Relaxed surfaces of SnPt2O6 (C2/m)

Miller indices refer to the conventional cell with roughly a = 14.8 Å, b = 3.2 Å, c = 4.5 Å, beta = 90.5°. A slab's termination, or an adsorbate's site, needn't be the most stable one. Unless it was free, the lattice is the bulk crystal's, which may come from another functional.

A (001) slab (18 O, 6 Pt and 3 Sn atoms), relaxed in r2SCAN with the first 9 atoms held:
27
Lattice="3.1677 0 0 1.5839 7.2068 0 0 0 27.6058" pbc="T T F"
O 3.168 4.061 11.781
O 1.584 6.555 12.234
Pt 1.584 3.04 12.572
Pt 3.168 5.627 13.052
O 3.168 2.112 13.39
O 1.584 4.606 13.843
O 3.168 7.085 14.44
Sn 3.168 0.974 15.132
O 1.584 2.069 15.825
O 3.168 3.536 7.183
O 1.584 6.015 7.609
Pt 1.584 2.522 7.987
Pt 3.168 5.152 8.414
O 3.168 1.515 8.668
O 1.584 4.124 9.196
O 3.168 6.596 9.817
Sn 3.168 0.476 10.487
O 1.584 1.599 11.164
O 3.168 4.556 16.39
O 1.584 7.078 16.904
Pt 1.584 3.549 17.191
Pt 3.168 6.124 17.7
O 3.168 2.648 18.04
O 1.584 5.094 18.476
O 1.584 0.292 19.139
Sn 3.168 1.546 19.759
O 1.584 2.278 20.712
